Relaxed structures: P63/mmc Co(0001) on P63/mmc CuS(0001)

7 cells of Co(0001) on 3 of CuS(0001), with [5-4-10] along [1-100]; the film is strained by −0.3% and −0.3% in the plane and +0.4% along its normal. The learned potential PET-MAD placed the film on the substrate, for up to three pairs of terminations. DFT then relaxed up to 6 Å on each side of the interface, with the rest of the substrate held and the rest of the film rigid, and the same atoms of each slab alone.

The strained slab of P63/mmc Co(0001) alone (Co42), relaxed in r2SCAN+rVV10:
42
Lattice="0 6.5038 0 -5.6325 -3.2519 0 0 0 24" pbc="T T F"
Co -4.268 -1.575 7.037
Co -3.463 0.748 7.037
Co -1.05 1.213 7.037
Co -5.073 2.606 7.037
Co -2.659 3.071 7.037
Co -0.245 3.535 7.037
Co -1.854 5.394 7.037
Co -5.336 -2.507 8.965
Co -4.531 -0.184 8.965
Co -2.118 0.28 8.965
Co -3.727 2.138 8.965
Co -1.313 2.603 8.965
Co -2.922 4.461 8.965
Co -0.508 4.926 8.965
Co -4.271 -1.575 11.032
Co -3.466 0.748 11.032
Co -1.052 1.212 11.032
Co -5.075 2.606 11.032
Co -2.661 3.071 11.032
Co -0.248 3.535 11.032
Co -1.857 5.394 11.032
Co -5.34 -2.507 13.004
Co -4.535 -0.184 13.004
Co -2.121 0.281 13.004
Co -3.731 2.139 13.004
Co -1.317 2.603 13.004
Co -2.926 4.462 13.004
Co -0.512 4.926 13.004
Co -4.267 -1.578 15.013
Co -3.462 0.745 15.013
Co -1.048 1.21 15.013
Co -5.072 2.603 15.013
Co -2.658 3.068 15.013
Co -0.244 3.533 15.013
Co -1.853 5.391 15.013
Co -5.34 -2.507 17.021
Co -4.535 -0.184 17.021
Co -2.121 0.281 17.021
Co -3.731 2.139 17.021
Co -1.317 2.603 17.021
Co -2.926 4.462 17.021
Co -0.512 4.926 17.021

The interface (Co42Cu18S18), relaxed in r2SCAN+rVV10:
78
Lattice="0 6.5038 0 -5.6325 -3.2519 0 0 0 40.32" pbc="T T F"
Cu -1.903 -1.096 7.447
Cu -3.78 2.156 7.447
Cu -0.025 2.156 7.447
S -3.779 -0.013 7.645
S -0.024 -0.014 7.645
S -1.901 3.238 7.645
S -3.778 0.001 9.832
S -0.023 0.001 9.832
S -1.9 3.253 9.832
Cu -3.779 -2.167 10.519
Cu -1.902 1.084 10.519
Cu -0.024 4.336 10.519
S -3.755 -2.168 12.827
Cu -1.877 -1.084 12.827
S -1.877 1.084 12.827
Cu -3.755 2.168 12.827
Cu 0 2.168 12.827
S 0 4.336 12.827
Cu -3.755 -2.168 15.15
Cu -1.877 1.084 15.15
Cu 0 4.336 15.15
S -3.755 0 15.845
S 0 0 15.845
S -1.877 3.252 15.845
S -3.761 -0.009 17.942
S -1.87 3.237 17.946
S -0.001 6.47 17.969
Cu -5.626 -1.155 18.585
Cu -3.735 2.163 18.623
Cu -1.904 5.399 18.615
Cu -0.007 5.174 20.462
Cu -3.829 -1.447 20.607
Cu -1.79 1.792 20.582
S -0.003 3.017 20.683
S -1.927 -0.367 20.924
S -3.72 2.869 21.023
Co -3.256 0.004 22.923
Co -0.847 0.517 22.905
Co -4.827 1.905 22.928
Co -0.025 2.811 22.896
Co -1.6 4.696 22.907
Co -4.043 -2.309 22.971
Co -2.45 2.374 22.962
Co -1.896 -0.428 24.844
Co -4.316 -0.894 24.87
Co -3.511 1.421 24.868
Co -1.087 1.894 24.869
Co -5.124 3.286 24.865
Co -2.689 3.755 24.876
Co -0.286 4.208 24.853
Co -4.048 -2.288 26.925
Co -3.239 0.034 26.928
Co -0.831 0.501 26.929
Co -4.849 1.894 26.923
Co -2.438 2.361 26.925
Co -0.023 2.826 26.932
Co -1.629 4.686 26.927
Co -4.314 -0.893 28.894
Co -1.9 -0.428 28.894
Co -3.51 1.43 28.894
Co -1.096 1.895 28.894
Co -5.119 3.288 28.894
Co -2.705 3.753 28.894
Co -0.291 4.217 28.894
Co -4.046 -2.287 30.902
Co -3.242 0.036 30.902
Co -0.828 0.501 30.902
Co -4.851 1.895 30.902
Co -2.437 2.359 30.902
Co -0.023 2.824 30.902
Co -1.632 4.682 30.902
Co -4.314 -0.893 32.911
Co -1.9 -0.428 32.911
Co -3.51 1.43 32.911
Co -1.096 1.895 32.911
Co -5.119 3.288 32.911
Co -2.705 3.753 32.911
Co -0.291 4.217 32.911
